Relaxed surfaces of Y2Ge2O7 (Fd-3m)

Miller indices refer to the conventional cell with roughly a = 9.9 Å. A slab's termination, or an adsorbate's site, needn't be the most stable one. Unless it was free, the lattice is the bulk crystal's, which may come from another functional.

A (110) slab (12 Ge, 42 O and 12 Y atoms), relaxed in r2SCAN+rVV10:
66
Lattice="6.9953 0 0 0 9.8928 0 0 0 25.7929" pbc="T T F"
Y 5.246 6.901 7.655
O 3.772 3.662 7.982
O 6.721 3.662 7.982
O 0.188 6.267 7.994
O 3.31 6.267 7.994
Ge 5.246 2.91 8.261
O 5.246 1.28 8.792
O 5.246 8.515 9.127
O 1.749 1.189 9.301
Ge 0.105 5.066 9.287
Ge 3.393 5.066 9.287
O 5.246 5.602 9.497
O 1.749 8.34 9.487
O 1.749 4.35 9.552
Y 0.083 9.797 9.559
Y 3.414 9.797 9.559
O 3.864 3.648 10.72
O 6.629 3.648 10.72
O 0.328 6.212 10.836
O 3.169 6.212 10.836
Y 1.749 2.573 10.945
Ge 1.749 7.446 11.098
Y 5.246 7.374 11.079
Ge 5.246 2.554 11.289
O 3.895 1.252 11.444
O 6.597 1.252 11.444
O 0.292 8.662 11.522
O 3.206 8.662 11.522
Ge 3.505 0.009 12.896
Ge 6.988 0.009 12.896
O 1.749 0.749 12.896
O 5.246 3.346 12.896
O 1.749 3.682 12.896
Y 0.066 5.036 12.896
Y 3.431 5.036 12.896
O 5.246 6.211 12.896
O 1.749 6.717 12.896
O 5.246 9.193 12.896
O 3.895 1.252 14.349
O 6.597 1.252 14.349
O 0.292 8.662 14.27
O 3.206 8.662 14.27
Ge 5.246 2.554 14.504
Ge 1.749 7.446 14.695
Y 5.246 7.374 14.714
Y 1.749 2.573 14.848
O 0.328 6.212 14.957
O 3.169 6.212 14.957
O 3.864 3.648 15.073
O 6.629 3.648 15.073
O 1.749 4.35 16.241
Y 0.083 9.797 16.234
Y 3.414 9.797 16.234
O 5.246 5.602 16.296
O 1.749 8.34 16.306
O 1.749 1.189 16.492
Ge 0.105 5.066 16.506
Ge 3.393 5.066 16.506
O 5.246 8.515 16.666
O 5.246 1.28 17.001
Ge 5.246 2.91 17.532
O 3.772 3.662 17.811
O 6.721 3.662 17.811
O 0.188 6.267 17.798
O 3.31 6.267 17.798
Y 5.246 6.901 18.138

A (110) slab (20 Ge, 70 O and 20 Y atoms), relaxed in r2SCAN+rVV10 with the first 34 atoms held:
110
Lattice="6.9953 0 0 0 9.8928 0 0 0 32.7882" pbc="T T F"
O 3.837 1.237 14.306
O 6.656 1.237 14.306
O 0.339 8.656 14.306
O 3.158 8.656 14.306
Y 1.749 2.473 14.645
Ge 5.246 2.473 14.645
Ge 1.749 7.42 14.645
Y 5.246 7.42 14.645
O 3.837 3.71 14.985
O 6.656 3.71 14.985
O 0.339 6.183 14.985
O 3.158 6.183 14.985
Y 0 0 16.394
Y 3.498 0 16.394
O 1.749 1.237 16.394
O 5.246 1.717 16.394
O 1.749 4.19 16.394
Ge 0 4.946 16.394
Ge 3.498 4.946 16.394
O 5.246 5.703 16.394
O 1.749 8.176 16.394
O 5.246 8.656 16.394
O 3.837 3.71 17.803
O 6.656 3.71 17.803
O 0.339 6.183 17.803
O 3.158 6.183 17.803
Y 1.749 2.473 18.143
Ge 5.246 2.473 18.143
Ge 1.749 7.42 18.143
Y 5.246 7.42 18.143
O 3.837 1.237 18.482
O 6.656 1.237 18.482
O 0.339 8.656 18.482
O 3.158 8.656 18.482
Y 5.246 6.875 7.642
O 3.769 3.611 8.023
O 6.724 3.611 8.023
O 0.182 6.226 7.972
O 3.316 6.226 7.972
Ge 5.246 2.851 8.272
O 5.246 1.198 8.71
O 5.246 8.473 9.125
O 1.749 1.147 9.27
Ge 0.101 5.043 9.283
Ge 3.397 5.043 9.283
O 1.749 4.331 9.542
O 5.246 5.576 9.491
O 1.749 8.307 9.494
Y 0.08 9.761 9.556
Y 3.418 9.761 9.556
O 3.869 3.631 10.76
O 6.623 3.631 10.76
O 0.327 6.191 10.821
O 3.171 6.191 10.821
Y 1.749 2.546 10.893
Y 5.246 7.34 11.065
Ge 1.749 7.415 11.101
Ge 5.246 2.519 11.344
O 3.903 1.206 11.422
O 6.589 1.206 11.422
O 0.289 8.628 11.54
O 3.208 8.628 11.54
O 1.749 3.662 12.83
O 1.749 0.738 12.859
Y 0.038 4.972 12.874
Y 3.459 4.972 12.874
O 5.246 6.177 12.878
O 1.749 6.664 12.894
O 5.246 9.156 12.938
Ge 0 9.879 12.912
Ge 3.498 9.879 12.912
O 5.246 3.266 12.958
O 5.246 3.266 19.83
O 1.749 0.738 19.929
Y 0.038 4.972 19.914
Y 3.459 4.972 19.914
O 5.246 6.177 19.91
O 1.749 6.664 19.894
O 5.246 9.156 19.85
Ge 0 9.879 19.876
Ge 3.498 9.879 19.876
O 1.749 3.662 19.959
O 0.289 8.628 21.248
O 3.208 8.628 21.248
O 3.903 1.206 21.366
O 6.589 1.206 21.366
Ge 5.246 2.519 21.444
Y 5.246 7.34 21.724
Ge 1.749 7.415 21.687
Y 1.749 2.546 21.896
O 3.869 3.631 22.029
O 6.623 3.631 22.029
O 0.327 6.191 21.967
O 3.171 6.191 21.967
O 1.749 4.331 23.246
Y 0.08 9.761 23.232
Y 3.418 9.761 23.232
O 5.246 5.576 23.297
O 1.749 8.307 23.294
O 1.749 1.147 23.518
Ge 0.101 5.043 23.505
Ge 3.397 5.043 23.505
O 5.246 8.473 23.663
O 5.246 1.198 24.078
Ge 5.246 2.851 24.516
O 3.769 3.611 24.765
O 6.724 3.611 24.765
O 0.182 6.226 24.816
O 3.316 6.226 24.816
Y 5.246 6.875 25.146
